Relaxed structures: amorphous SiO2/HfO2 with an oxide layer of 75% Th and 25% Li

Each slab has the added oxide between SiO2 below and HfO2 above. Learned potentials melted, quenched and relaxed it. DFT then relaxed only its middle, for up to 12 steps.

A slab (Hf24Li2O109Si24Th6), relaxed in r2SCAN:
165
Lattice="10.5 0 0 0 10.5 0 0 0 29" pbc="T T F"
O 0.8 4.905 5.221
O 2.121 7.28 5.205
O 3.674 9.359 5.51
O 4.831 1.484 5.614
O 0.813 2.128 5.566
O 10.127 7.461 5.576
O 3.021 3.514 5.681
Si 0.868 6.426 5.788
O 6.137 9.443 5.845
Si 1.425 3.586 5.969
O 0.05 10.174 5.979
Si 4.831 10.38 6.088
Si 3.241 7.932 6.176
Si 4.372 2.923 6.37
O 5.405 4.219 6.354
O 4.287 6.705 6.361
Si 9.913 8.779 6.529
O 6.742 6.724 6.597
Si 0.687 0.964 6.716
Si 6.857 8.357 6.841
O 8.355 8.876 6.759
Si 5.452 5.758 6.968
O 1.055 6.288 7.407
O 2.126 0.716 7.458
O 1.073 3.748 7.544
O 2.691 8.242 7.694
O 4.603 10.493 7.681
O 10.264 1.556 7.94
O 4.023 2.496 7.913
O 0.096 8.623 7.991
Si 3.498 0.993 8.311
Si 1.317 7.613 8.297
O 6.269 8.581 8.327
O 5.309 5.519 8.574
Si 0.381 2.865 8.699
Li 4.38 8.698 8.806
O 9.453 3.54 9.098
O 6.585 3.61 9.663
O 1.605 7.372 9.839
O 3.459 0.611 9.864
O 1.45 2.73 9.899
Si 5.314 4.634 9.942
Si 6.758 9.186 9.853
O 7.417 0.079 9.973
Si 8.167 3.894 10.001
O 3.841 3.939 10.093
O 8.263 5.507 10.052
O 7.702 7.961 10.389
O 5.173 9.211 10.48
Si 2.433 3.654 10.858
O 1.575 5.045 11.061
Si 8.447 6.732 11.06
Si 1.156 6.588 11.185
Si 4.209 10.38 11.154
O 5.49 5.524 11.27
O 8.438 3.129 11.384
O 10.067 6.817 11.398
Li 7.785 0.277 11.785
O 2.988 9.608 11.929
O 4.897 0.942 12.124
O 2.757 2.953 12.257
O 7.9 6.351 12.539
O 1.895 7.237 12.464
O 7.409 9.298 12.832
Si 8.15 3.171 12.959
Si 2.886 8.413 13.02
O 6.598 3.574 13.291
O 4.35 7.833 13.303
O 8.371 1.585 13.394
Th 5.743 6.139 13.412
Th 4.464 2.561 13.637
O 9.288 4.061 13.674
O 4.097 4.79 14.056
O 10.061 8.189 14.123
Th 9.367 6.198 14.322
Si 7.252 9.3 14.379
O 2.364 8.865 14.505
O 0.174 0.996 14.811
Si 9.043 1.125 14.803
O 5.855 9.955 14.916
O 7.322 7.742 15.031
O 8.496 10.137 15.18
O 2.871 3.013 15.468
O 7.448 5.242 15.46
Th 0.436 9.1 15.818
O 8.685 2.202 15.943
O 5.586 2.71 15.936
O 4.784 6.72 15.917
Th 2.936 5.32 16.023
O 2.98 0.662 16.089
O 0.537 6.618 16.064
Th 4.234 9.2 16.142
Hf 1.192 2.154 16.259
Hf 7.319 3.522 16.566
O 0.813 4.1 16.598
Hf 6.784 6.746 16.864
Hf 4.04 2.066 17.147
O 0.613 0.464 17.32
O 5.236 0.419 17.493
O 8.729 6.957 17.543
O 2.226 8.552 17.507
O 3.862 4.141 17.67
O 6.318 4.994 17.747
O 5.825 8.341 17.692
O 8.971 4.21 17.769
Hf 10.405 5.674 17.801
O 2.135 2.323 18.12
O 9.319 9.492 18.083
O 1.957 5.82 18.337
O 7.085 2.44 18.617
Si 10.351 0.108 18.694
Hf 2.33 3.971 19.231
Hf 5.885 0.708 19.28
O 9.719 1.441 19.292
O 4.581 2.246 19.251
Hf 5.672 3.987 19.361
O 0.052 7.093 19.414
Hf 1.956 7.908 19.35
Hf 8.985 3.241 19.511
Hf 8.786 8.126 19.458
O 0.308 4.308 19.74
O 7.15 7.091 19.667
O 3.76 7.249 19.707
Hf 5.449 8.138 19.672
O 0.665 9.76 19.854
O 4.4 9.944 19.931
O 7.291 9.821 19.967
O 7.48 4.476 20.116
O 3.966 4.715 20.107
O 2.197 3.35 21.625
O 9.196 3.346 21.628
O 5.694 3.352 21.626
O 2.196 8.598 21.64
O 5.695 8.599 21.641
O 9.195 8.595 21.639
O 2.197 0.624 21.828
O 5.699 0.624 21.83
O 9.197 0.619 21.833
O 2.196 5.876 21.825
O 5.702 5.876 21.83
O 9.199 5.874 21.826
Hf 0.447 4.761 22.11
Hf 3.947 4.764 22.11
Hf 7.449 4.762 22.114
Hf 0.448 10.01 22.124
Hf 3.947 10.011 22.124
Hf 7.446 10.009 22.126
Hf 2.198 2.1 23.21
Hf 5.698 2.1 23.211
Hf 9.198 2.095 23.212
Hf 2.198 7.343 23.22
Hf 5.699 7.345 23.221
Hf 9.199 7.342 23.22
O 0.448 0.952 23.642
O 3.948 0.953 23.641
O 7.448 0.951 23.646
O 0.45 3.39 23.581
O 3.944 3.392 23.581
O 7.443 3.389 23.583
O 0.447 6.196 23.641
O 3.947 6.197 23.64
O 7.453 6.196 23.644
O 0.448 8.637 23.596
O 3.946 8.637 23.596
O 7.443 8.636 23.597

A slab (Hf24Li2O109Si24Th6), relaxed in r2SCAN:
165
Lattice="10.5 0 0 0 10.5 0 0 0 29" pbc="T T F"
O 8.537 1.519 5.302
O 7.627 9.33 5.339
O 7.318 6.586 5.404
O 9.685 7.836 5.535
O 0.241 3.421 5.645
O 8.149 4.062 5.577
O 1.026 5.926 5.809
O 5.529 4.662 5.949
Si 7.677 0.293 6.033
Si 9.214 2.897 5.962
Si 8.112 7.9 5.969
Si 7.079 5.138 6.139
O 2.837 4.144 6.197
Si 1.261 4.443 6.446
Si 0.442 7.311 6.387
O 6.146 0.677 6.467
O 1.574 8.473 6.653
Si 4.309 4.074 6.875
O 4.557 2.524 7.187
O 8.451 0.153 7.451
O 9.367 2.627 7.559
O 7.882 7.853 7.59
O 7.405 5.312 7.731
Si 5.653 1.527 7.786
O 10.353 6.924 7.838
O 3.285 7.091 7.951
Si 2.449 8.462 8.037
O 0.984 4.418 8.066
Si 8.473 1.536 8.319
O 4.376 4.827 8.309
O 7.002 2.208 8.389
O 3.362 9.729 8.385
Si 7.291 6.694 8.579
O 5.745 7.101 8.727
Si 4.351 6.326 8.885
O 5.317 0.6 9.044
O 1.489 8.33 9.311
Si 0.224 7.321 9.442
Si 3.967 10.479 9.627
Si 0.911 4.36 9.686
O 8.938 1.151 9.804
O 7.991 6.53 10.002
O 3.016 1.173 10.11
O 10.046 3.597 10.079
O 0.709 5.913 10.148
Li 8.953 9.754 10.407
O 2.154 3.637 10.485
O 3.955 6.306 10.486
O 9.85 8.15 10.526
O 4.783 3.204 10.578
O 4.343 9.283 10.629
Si 9.482 2.317 10.876
Si 3.345 2.571 10.893
O 0.285 1.494 11.361
O 6.847 8.545 11.411
Si 7.61 7.053 11.509
O 8.253 2.767 11.78
Si 5.333 9.012 11.857
O 6.545 5.957 12.025
Si 3.773 6.444 12.11
Th 6.223 3.702 12.234
O 3.563 2.011 12.452
O 2.263 6.695 12.624
O 1.304 9.779 12.639
Si 0.564 0.706 12.735
O 8.638 7.082 12.744
O 4.664 7.771 12.683
O 5.335 10.388 12.678
Th 0.303 7.815 13.02
O 4.277 5.218 13.068
O 9.536 0.326 13.238
Si 4.482 1.056 13.448
O 1.182 1.769 13.735
O 5.676 2.068 13.908
O 6.743 4.384 14.293
O 3.622 0.418 14.64
Th 6.432 6.615 14.595
O 9.522 8.822 14.823
Si 9.283 10.431 14.795
O 0.868 6.86 15.043
O 7.798 0.493 15.141
O 6.319 8.845 15.142
Th 2.751 5.483 15.157
Li 4.327 9.068 15.184
Hf 6.506 2.857 15.698
O 1.578 3.756 15.672
O 4.333 7.094 15.744
Th 1.881 1.641 15.753
O 10.281 0.563 15.904
O 4.615 3.878 15.927
O 8.005 6.508 15.994
Si 6.876 9.996 16.12
O 8.364 3.574 16.171
O 5.761 0.635 16.489
Th 9.757 7.418 16.814
O 8.083 9.551 17.224
O 3.016 5.6 17.53
O 3.194 9.165 17.582
O 3.389 1.989 17.697
O 6.094 2.74 17.696
Hf 9.632 3.667 17.656
O 0.174 5.471 17.694
O 0.62 2.064 17.778
O 5.664 5.671 17.84
O 5.691 8.976 17.811
O 0.42 9.153 17.791
Hf 4.358 7.332 17.911
O 8.608 1.931 18.024
Hf 4.442 3.955 17.997
Hf 4.428 0.211 18.113
Hf 9.735 0.328 18.147
O 8.18 7.301 18.872
O 8.244 4.14 19.07
Hf 1.596 5.585 19.244
Hf 7.141 2.191 19.326
Hf 7.005 5.701 19.339
Hf 1.798 9.018 19.296
Hf 7.135 8.996 19.252
Hf 1.919 2.132 19.375
O 2.967 3.891 19.428
O 2.973 7.308 19.369
O 8.291 0.11 19.597
O 2.97 0.294 19.566
O 5.741 0.502 19.623
O 0.466 3.803 19.748
O 0.474 0.377 19.769
O 5.735 3.859 19.799
O 0.523 7.324 19.776
O 5.7 7.379 19.775
O 1.619 2.099 21.421
O 6.866 2.104 21.401
O 1.617 5.604 21.424
O 6.864 5.608 21.403
O 1.619 9.106 21.423
O 6.864 9.115 21.399
O 4.337 2.106 21.605
O 9.591 2.101 21.609
O 4.335 5.608 21.601
O 9.592 5.604 21.611
O 4.335 9.107 21.603
O 9.591 9.103 21.607
Hf 0.209 0.352 21.904
Hf 5.454 0.357 21.884
Hf 0.206 3.852 21.906
Hf 5.453 3.857 21.884
Hf 0.207 7.355 21.906
Hf 5.452 7.359 21.882
Hf 2.873 2.103 23.003
Hf 8.114 2.102 22.99
Hf 2.874 5.605 23.004
Hf 8.115 5.605 22.99
Hf 2.874 9.105 23.004
Hf 8.115 9.106 22.988
O 1.578 0.356 23.381
O 4.023 0.354 23.421
O 6.822 0.361 23.36
O 9.264 0.351 23.422
O 1.577 3.854 23.38
O 4.021 3.856 23.419
O 6.821 3.859 23.357
O 9.261 3.852 23.421
O 1.578 7.356 23.381
O 4.022 7.355 23.42
O 6.822 7.364 23.353
O 9.262 7.355 23.423

A slab (Hf24Li2O109Si24Th6), relaxed in r2SCAN:
165
Lattice="10.5 0 0 0 10.5 0 0 0 29" pbc="T T F"
O 0.289 7.352 5.23
O 8.168 8.371 5.228
O 7.539 0.433 5.388
O 8.546 5.795 5.437
O 2.95 8.216 5.434
O 5.524 9.154 5.359
O 7.878 3.098 5.763
Si 9.219 7.242 5.762
Si 7.068 9.426 5.83
O 3.415 0.221 6.09
O 10.325 4.081 6.135
Si 4.06 9.236 6.089
O 9.895 1.526 6.157
Si 1.636 7.568 6.156
Si 8.265 1.59 6.265
O 1.94 2.366 6.283
Si 8.732 4.411 6.256
Si 0.412 2.685 6.699
O 2.099 6.208 6.929
Si 2.875 1.327 7.134
O 1.203 8.597 7.346
O 9.375 7.399 7.38
O 7.112 9.356 7.462
O 4.313 8.902 7.64
O 7.849 1.303 7.844
O 4.19 2.051 7.78
O 8.316 4.594 7.8
Si 10.303 8.498 8.143
O 9.588 9.929 8.093
O 1.874 0.763 8.324
O 0.317 2.795 8.328
O 5.764 4.244 8.329
O 3.12 4.274 8.354
Si 2.657 5.803 8.403
Si 8.041 10.284 8.429
Si 4.426 3.384 8.682
Si 7.168 4.787 8.935
O 3.954 6.67 8.859
Si 4.002 8.251 9.095
Si 1.166 1.798 9.359
O 7.005 6.33 9.424
O 1.555 6.027 9.601
O 0.008 8.079 9.659
O 2.607 8.502 9.927
O 7.699 10.029 9.925
Li 0.559 4.375 10.008
O 5.316 8.429 9.988
O 2.154 2.812 10.172
O 7.645 3.842 10.159
O 4.527 3.019 10.303
Si 1.339 7.53 10.394
O 0.35 1.105 10.566
Si 6.215 7.192 10.575
O 5.26 6.109 11.312
O 9.95 3.39 11.381
Li 6.101 1.876 11.487
Si 3.264 2.898 11.51
Si 7.798 9.515 11.465
Si 8.366 3.886 11.615
O 7.182 7.998 11.568
O 1.022 7.314 11.914
Si 0.213 2.007 11.956
O 9.281 9.349 12.022
O 7.001 0.212 12.182
O 3.431 4.442 12.288
O 8.355 5.293 12.343
O 4.168 1.768 12.406
O 1.722 2.521 12.483
O 7.523 2.88 12.598
Si 4.435 5.776 12.653
O 9.865 1.333 13.097
O 3.509 7.061 13.093
O 4.328 9.646 13.085
Si 4.464 0.691 13.647
Th 10.249 8.239 13.66
Si 3.386 8.532 13.839
Hf 7.913 1.017 13.868
O 5.444 5.522 13.877
O 1.908 9.219 13.956
O 5.856 0.972 14.414
Th 1.634 4.205 14.364
Th 7.605 4.609 14.465
O 9.92 4.194 14.707
O 0.956 6.444 14.718
O 8.37 9.853 14.758
O 3.419 0.745 14.904
O 8.715 6.767 14.895
O 8.202 2.364 15.366
O 3.91 8.304 15.384
O 0.925 2.011 15.528
O 3.392 4.505 15.471
Hf 1.616 0.18 15.708
O 0.153 9.361 15.833
Hf 10.072 6.024 16.126
O 6.283 4.597 16.268
Th 4.622 6.09 16.258
Hf 9.838 2.827 16.521
O 0.927 4.505 16.638
O 6.478 8.617 16.616
Th 4.906 10.036 16.812
O 8.78 4.609 16.969
Th 8.517 9.439 16.983
O 2.622 0.277 17.494
O 9.546 0.989 17.536
O 9.843 7.328 17.571
O 6.551 0.608 17.724
O 2.818 6.172 17.905
O 6.102 6.329 17.992
Hf 7.15 4.58 18.263
O 0.157 3.123 18.537
Hf 1.655 4.507 18.494
O 5.649 3.385 18.698
O 4.51 8.526 18.786
O 2.915 3.1 18.863
O 8.082 2.974 19.205
O 8.113 8.426 19.243
Hf 2.706 1.267 19.326
Hf 6.376 1.723 19.415
Hf 9.629 1.668 19.488
Hf 2.959 7.412 19.481
Hf 6.293 7.455 19.548
O 1.119 8.351 19.542
Hf 9.919 7.402 19.561
O 4.535 0.71 19.874
O 0.87 5.74 19.892
O 7.837 5.864 19.875
O 8.017 0.551 20.031
O 0.917 0.715 19.988
O 4.508 6.237 20.095
O 2.731 1.829 21.613
O 6.228 1.826 21.611
O 9.731 1.824 21.611
O 2.724 7.078 21.607
O 6.23 7.075 21.609
O 9.733 7.075 21.609
O 6.231 4.55 21.803
O 9.73 4.546 21.798
O 2.729 4.551 21.802
O 2.731 9.803 21.804
O 6.23 9.799 21.801
O 9.73 9.799 21.8
Hf 0.981 0.419 22.094
Hf 4.481 0.42 22.095
Hf 7.981 0.417 22.093
Hf 0.979 5.669 22.091
Hf 4.48 5.667 22.09
Hf 7.982 5.666 22.091
Hf 2.729 3.084 23.195
Hf 6.23 3.082 23.194
Hf 9.73 3.082 23.193
Hf 2.728 8.332 23.192
Hf 6.229 8.332 23.191
Hf 9.73 8.331 23.192
O 0.98 1.791 23.567
O 4.481 1.792 23.568
O 7.98 1.79 23.563
O 0.978 4.233 23.62
O 4.479 4.234 23.62
O 7.981 4.233 23.621
O 0.979 7.04 23.565
O 4.476 7.042 23.558
O 7.982 7.04 23.561
O 0.979 9.482 23.621
O 4.48 9.482 23.621
O 7.979 9.481 23.62

A slab (Hf24Li2O109Si24Th6), relaxed in r2SCAN:
165
Lattice="10.5 0 0 0 10.5 0 0 0 29" pbc="T T F"
O 8.62 4.161 5.105
O 5.714 4.137 5.298
O 0.747 5.16 5.263
O 2.702 7.331 5.391
O 5.277 7.773 5.577
O 3.892 2.138 5.725
O 7.341 6.293 5.715
Si 7.195 4.681 5.776
Si 10.064 4.243 5.925
O 3.81 9.864 5.903
O 3.202 4.806 6.014
Si 2.022 5.938 5.98
Si 4.367 3.67 6.148
Si 3.845 8.242 6.145
O 0.061 2.708 6.274
Si 6.628 7.547 6.431
O 7.486 8.92 6.363
O 9.301 0.423 6.544
Si 3.911 0.792 6.683
Si 8.727 9.537 7.195
O 7.202 4.192 7.314
O 9.757 8.275 7.277
Si 9.943 1.676 7.398
O 9.688 4.899 7.376
O 1.394 6.51 7.363
O 2.667 0.768 7.694
O 5.21 1.019 7.679
O 4.679 3.568 7.737
O 3.847 7.892 7.749
O 6.277 7.185 7.998
Si 0.535 7.675 8.083
Si 8.517 4.153 8.233
O 1.433 8.998 8.327
O 8.979 2.593 8.35
O 0.371 0.977 8.53
O 8.257 10.079 8.645
Si 1.675 0.043 8.731
Si 5.148 2.332 8.666
Si 4.896 7.31 8.856
O 0.09 7.126 9.539
O 6.435 2.674 9.633
O 8.253 4.981 9.55
O 4.366 6.028 9.676
O 3.962 2.046 9.756
O 4.932 8.502 9.956
Si 8.145 10.37 10.226
O 6.519 0.003 10.268
O 2.101 0.171 10.255
O 8.534 1.375 10.725
Si 3.189 1.185 10.852
Si 7.256 2.36 11.022
Si 0.53 6.62 11.024
Si 5.43 9.589 10.987
Si 8.566 5.125 11.121
O 2.115 6.363 11.056
Si 3.676 5.899 11.186
O 8.851 9.358 11.25
O 10.184 5.235 11.315
O 4.244 0.121 11.532
O 3.675 4.323 11.599
O 8.07 3.655 11.698
O 7.742 6.294 11.779
O 2.474 2.082 11.975
O 0.075 7.67 12.155
O 4.503 6.734 12.257
O 6.462 1.955 12.358
O 6.065 9.16 12.377
Si 9.529 8.807 12.675
Li 9.815 2.559 12.797
Si 3.134 3.352 12.78
Th 6.424 7.067 13.421
O 10.46 9.947 13.362
O 4.296 2.68 13.713
O 2.238 4.201 13.849
O 8.422 8.339 13.75
Th 5.125 0.3 13.89
O 5.987 4.828 13.874
O 0.426 1.855 14.148
Hf 7.113 3.187 14.065
O 8.97 3.579 14.32
O 4.847 8.624 14.624
Si 0.447 0.31 14.66
O 6.988 1.266 14.788
O 1.94 0.03 15.226
Th 4.235 4.412 15.439
Th 0.506 3.599 15.566
Li 8.441 9.248 15.789
O 9.853 0.131 15.886
O 4.621 0.985 15.887
O 6.358 6.603 15.929
O 6.311 3.396 16.109
O 2.78 3.099 16.284
O 10.078 5.504 16.319
Hf 5.214 8.223 16.505
O 6.539 9.725 16.494
O 3.617 6.417 16.689
Hf 6.466 1.237 16.811
Th 2.827 0.827 17.197
O 0.642 2.006 17.461
Th 6.725 5.364 17.791
O 8.734 9.175 17.817
O 4.044 9.3 17.773
Hf 9.881 0.356 17.943
O 8.558 4.054 17.985
O 1.288 4.427 18.087
O 4.574 4.513 18.133
O 1.165 9.9 18.134
O 8.031 1.426 18.157
Hf 10.069 5.571 18.238
O 5.236 1.68 18.377
Hf 2.845 5.778 18.431
O 5.951 7.465 18.529
O 0.994 6.948 18.584
O 8.437 6.566 18.972
O 2.832 1.934 19.33
Hf 1.147 2.931 19.509
Hf 8.118 8.46 19.486
Hf 8.414 2.871 19.591
Hf 4.559 3.068 19.576
Hf 1.39 8.607 19.615
Hf 4.675 8.705 19.594
O 10.058 1.651 19.739
O 3.239 7.254 19.666
O 6.544 3.925 19.924
O 9.993 4.28 20.062
O 2.921 4.382 20.097
O 9.954 9.3 20.09
O 6.496 9.556 20.104
O 2.991 9.745 20.17
O 1.233 3.094 21.728
O 4.731 3.1 21.726
O 8.24 3.094 21.728
O 1.236 8.344 21.736
O 4.735 8.348 21.734
O 8.244 8.343 21.737
O 1.232 0.371 21.931
O 4.733 0.373 21.925
O 8.236 0.37 21.93
O 1.234 5.622 21.929
O 4.736 5.626 21.921
O 8.237 5.623 21.926
Hf 2.985 4.512 22.21
Hf 6.485 4.513 22.209
Hf 9.986 4.509 22.214
Hf 2.982 9.76 22.218
Hf 6.484 9.761 22.218
Hf 9.986 9.758 22.222
Hf 1.233 1.849 23.316
Hf 4.732 1.849 23.31
Hf 8.234 1.847 23.314
Hf 1.236 7.095 23.32
Hf 4.737 7.096 23.316
Hf 8.238 7.094 23.319
O 2.984 0.704 23.741
O 6.482 0.703 23.738
O 9.982 0.701 23.744
O 2.982 3.144 23.684
O 6.482 3.143 23.68
O 9.983 3.143 23.69
O 2.989 5.949 23.738
O 6.486 5.95 23.737
O 9.985 5.948 23.742
O 2.984 8.392 23.692
O 6.487 8.392 23.69
O 9.989 8.39 23.699

A slab (Hf24Li2O109Si24Th6), relaxed in r2SCAN:
165
Lattice="10.5 0 0 0 10.5 0 0 0 29" pbc="T T F"
O 3.919 6.022 5.349
O 6.755 5.609 5.359
O 9.316 6.219 5.366
O 10.026 8.776 5.365
O 8.464 3.611 5.533
O 1.366 6.71 5.531
O 8.96 0.891 5.748
Si 8.218 5.173 5.932
Si 10.4 7.28 5.933
O 2.693 2.35 6.046
Si 5.292 5.45 6.032
O 5.055 3.831 6.1
O 0.951 0.298 6.213
Si 9.948 10.167 6.215
Si 2.692 6.386 6.383
Si 8.991 2.382 6.452
O 4.995 1.237 6.74
Si 4.161 2.634 6.717
O 0.071 2.704 6.724
Si 1.38 1.749 6.811
O 3.12 7.67 7.277
O 5.401 6.365 7.399
O 5.299 9.043 7.351
O 2.547 5.173 7.476
O 8.339 5.241 7.551
O 10.437 7.407 7.564
O 9.418 9.768 7.714
O 8.08 2.36 7.806
Si 5.199 0.071 7.866
Si 4.609 7.704 7.934
O 3.86 3.095 8.239
O 1.715 1.569 8.374
O 6.625 0.3 8.574
Si 9.597 8.398 8.563
O 3.906 0.121 8.844
Si 3.162 4.442 8.804
O 8.208 7.57 8.833
Si 8.342 5.941 8.992
Si 7.543 1.537 9.117
Si 2.526 0.641 9.46
O 4.761 7.679 9.5
O 4.362 5.163 9.65
O 6.887 5.681 9.701
O 8.785 0.837 9.932
O 2 4.393 9.941
O 9.425 5.285 9.981
O 10.181 8.599 10.035
Si 5.461 6.282 10.114
O 1.923 9.717 10.055
O 6.842 2.475 10.212
O 2.809 1.559 10.744
Li 3.427 8.328 10.936
O 10.05 2.884 10.972
Si 0.677 9.322 11.085
Si 9.534 1.372 11.249
Si 9.664 4.426 11.352
Si 2.025 5.095 11.415
O 0.178 0.29 11.605
O 2.752 6.52 11.558
O 5.447 6.883 11.583
O 0.506 5.091 12
Si 3.355 1.096 12.203
O 3.774 9.974 12.192
O 8.462 4.424 12.419
O 0.934 8.429 12.375
Th 6.657 2.703 12.463
O 4.716 1.84 12.557
O 2.912 4.286 12.554
O 8.698 1.388 12.658
O 5.878 4.756 12.792
Hf 4.314 5.997 12.922
O 2.258 1.442 13.305
O 6.242 9.721 13.285
Si 4.629 9.493 13.514
O 4.244 7.923 13.81
O 6.854 7.286 13.896
O 8.863 9.164 14.037
Hf 2.059 3.284 14.185
Hf 7.486 5.425 14.171
Si 7.288 8.828 14.233
Hf 9.85 0.687 14.378
Th 0.446 7.571 14.523
O 9.255 6.175 14.553
O 0.352 2.377 14.709
O 6.671 3.421 14.795
O 4.135 10.273 14.832
O 4.328 5.524 14.895
O 1.357 5.058 15.007
O 0.806 9.977 15.084
O 3.449 2.911 15.522
O 8.575 0.913 15.783
O 6.732 9.043 15.762
O 6.7 5.697 16.03
Hf 5.204 3.987 16.064
Th 4.933 7.402 16.103
O 2.408 7.78 16.087
Th 2.597 0.356 16.312
Hf 0.683 4.635 16.814
Li 8.548 6.001 16.805
O 10.49 6.767 16.816
O 9.279 4.252 17.197
Th 7.181 0.57 17.378
O 5.362 2.373 17.416
O 1.134 2.706 17.372
O 4.081 9.433 17.405
O 4.621 5.451 17.537
O 1.097 9.627 17.793
Hf 1.535 7.527 17.871
O 1.906 5.53 18.16
O 6.464 9.048 18.413
O 8.937 9.761 18.483
O 2.959 1.145 18.662
O 7.842 2.247 18.668
O 8.02 5.925 18.802
Hf 8.653 3.98 18.998
Si 10.482 9.695 18.968
O 3.168 7.538 19.146
Hf 1.391 2.334 19.245
Hf 4.569 2.307 19.279
Hf 3.769 5.498 19.321
Hf 4.596 9.115 19.296
O 2.92 3.615 19.52
O 0.098 8.118 19.544
Th 7.925 7.864 19.608
O 0.355 0.524 19.839
O 5.363 0.505 19.845
O 10.496 3.804 19.784
O 5.362 4.102 19.878
O 5.558 7.408 19.955
O 4.043 2.25 21.514
O 9.293 2.255 21.511
O 4.047 5.751 21.514
O 9.296 5.756 21.513
O 9.3 9.248 21.514
O 4.048 9.256 21.517
O 1.318 2.25 21.707
O 6.567 2.251 21.71
O 1.321 5.751 21.709
O 6.571 5.752 21.708
O 1.326 9.25 21.708
O 6.574 9.249 21.709
Hf 0.206 0.499 21.994
Hf 5.454 0.499 21.998
Hf 0.204 4.001 21.994
Hf 5.453 4.002 21.997
Hf 0.206 7.501 21.998
Hf 5.457 7.5 21.998
Hf 2.789 2.249 23.096
Hf 8.038 2.251 23.095
Hf 2.789 5.748 23.098
Hf 8.041 5.751 23.097
Hf 2.792 9.249 23.099
Hf 8.043 9.25 23.098
O 1.641 0.498 23.523
O 4.084 0.501 23.471
O 6.892 0.499 23.524
O 9.333 0.503 23.462
O 1.64 3.998 23.524
O 4.08 4 23.466
O 6.89 4.002 23.525
O 9.331 4.003 23.463
O 1.642 7.501 23.527
O 4.084 7.498 23.467
O 6.894 7.5 23.527
O 9.334 7.5 23.469

A slab (Hf24Li2O109Si24Th6), relaxed in r2SCAN:
165
Lattice="10.5 0 0 0 10.5 0 0 0 29" pbc="T T F"
O 10.09 9.16 5.091
O 9.346 1.275 5.175
O 10.116 6.56 5.161
O 9.196 4.045 5.307
O 2.081 8.043 5.401
Si 0.441 7.893 5.673
O 7.469 5.895 5.841
Si 9.2 10.285 5.867
Si 9.087 5.543 5.952
O 4.703 9.292 5.991
O 7.614 9.796 5.963
Si 9.341 2.633 6.096
O 4.55 5.86 6.148
O 5.853 1.203 6.157
Si 3.198 8.731 6.473
Si 6.062 10.117 6.503
O 5.995 3.833 6.618
Si 6.083 5.442 6.614
O 0.166 2.857 6.998
Si 6.465 2.39 7.1
O 8.076 2.392 7.076
O 2.293 9.936 7.067
Si 3.392 6.002 7.349
O 0.282 7.858 7.314
O 10.027 10.475 7.272
O 1.754 5.787 7.415
O 9.614 5.577 7.529
O 3.493 7.612 7.626
Si 1.002 10.329 7.967
O 6.267 6.156 8.057
Si 0.398 6.431 8.124
O 6.15 9.936 8.119
O 3.85 4.76 8.319
O 1.461 1.271 8.548
Si 0.568 2.601 8.54
O 6.029 2.026 8.618
O 9.584 2.127 9.232
Si 5.99 0.584 9.331
O 1.015 9.297 9.292
O 1.104 3.729 9.507
Si 6.554 6.323 9.659
O 0.344 6.45 9.688
Si 4.111 4.681 9.956
O 8.14 6.029 10.027
O 9.224 10.06 9.957
Si 8.86 1.122 10.209
O 6.224 7.785 10.199
Li 4.659 8.755 10.245
O 4.822 0.201 10.343
O 7.277 0.853 10.329
O 5.646 5.128 10.296
Si 10.478 9.208 10.527
O 3.808 3.204 10.563
Li 7.735 8.769 10.556
Si 9.56 6.332 10.718
O 3.067 5.64 10.752
O 9.6 7.943 11.11
O 9.416 1.506 11.726
Th 1.588 4.261 11.688
O 10.03 5.286 11.798
O 0.596 9.936 11.815
O 1.569 1.928 12.003
Th 4.283 1.731 12.221
Si 0.382 0.927 12.385
O 6.34 2.646 12.698
O 3.224 10.35 13.017
O 3.351 3.597 13.292
Th 8.222 2.733 13.645
O 10.462 0.962 13.93
O 0.384 3.838 14.057
O 8.579 4.792 14.154
Si 3.078 9.633 14.438
O 2.067 8.354 14.509
O 4.917 1.935 14.839
O 0.594 6.207 14.96
Th 4.497 4.219 15.087
Si 9.949 4.978 15.063
O 3.274 6.052 15.138
O 4.536 9.331 15.086
O 8.002 1.387 15.397
Si 1.982 6.953 15.367
Th 1.087 2.163 15.464
O 8.824 9.309 15.537
O 2.628 0.321 15.562
Si 8.061 0.038 16.245
Hf 4.721 0.524 16.164
O 6.668 4.286 16.166
O 9.009 6.085 16.165
O 2.827 3.287 16.273
O 9.931 3.736 16.273
Si 7.49 5.643 16.613
O 6.536 6.924 16.625
O 6.533 10.134 16.731
O 1.753 7.427 16.938
Th 9.923 8.315 17.177
O 8.85 0.06 17.698
O 4.744 1.965 17.823
O 0.94 2.038 17.854
O 4.506 4.544 18.034
Hf 6.116 8.383 18.041
O 4.313 9.875 17.979
O 4.396 7.337 18.071
O 1.111 9.712 18.06
O 8.051 2.447 18.182
O 1.148 4.556 18.179
O 7.865 5.09 18.175
Hf 2.807 3.303 18.333
Hf 6.283 3.362 18.445
Hf 9.841 3.388 18.359
O 8.081 8.005 18.408
Hf 2.787 8.555 18.408
O 10.158 7.083 19.207
Hf 0.959 0.592 19.546
Hf 4.623 0.672 19.592
Hf 8.168 0.761 19.558
O 2.817 1.765 19.627
Hf 4.537 5.928 19.57
Hf 1.092 5.827 19.686
Hf 8.197 6.39 19.686
O 6.255 7.054 19.728
O 6.287 1.849 19.842
O 9.878 1.934 19.823
O 2.655 7.074 19.774
O 6.322 9.819 19.805
O 9.733 4.673 20.029
O 2.87 4.522 20.068
O 6.149 4.518 20.073
O 2.803 9.787 20.08
O 9.766 9.929 20.106
O 1.038 0.482 21.708
O 4.549 0.477 21.713
O 8.049 0.481 21.71
O 1.032 5.729 21.705
O 4.548 5.726 21.707
O 8.037 5.732 21.708
O 1.038 3.206 21.899
O 4.541 3.2 21.897
O 8.038 3.205 21.901
O 1.043 8.456 21.895
O 4.546 8.453 21.9
O 8.044 8.454 21.905
Hf 2.789 4.319 22.186
Hf 6.29 4.323 22.191
Hf 9.787 4.324 22.189
Hf 2.794 9.572 22.192
Hf 6.297 9.572 22.194
Hf 9.794 9.576 22.192
Hf 1.038 1.739 23.29
Hf 4.542 1.738 23.292
Hf 8.041 1.738 23.292
Hf 1.04 6.989 23.285
Hf 4.543 6.986 23.289
Hf 8.043 6.986 23.293
O 2.791 0.447 23.659
O 6.297 0.448 23.663
O 9.794 0.448 23.666
O 2.79 2.888 23.717
O 6.287 2.889 23.721
O 9.789 2.89 23.719
O 2.79 5.697 23.651
O 6.292 5.697 23.665
O 9.787 5.698 23.661
O 2.791 8.136 23.717
O 6.291 8.138 23.722
O 9.796 8.139 23.719
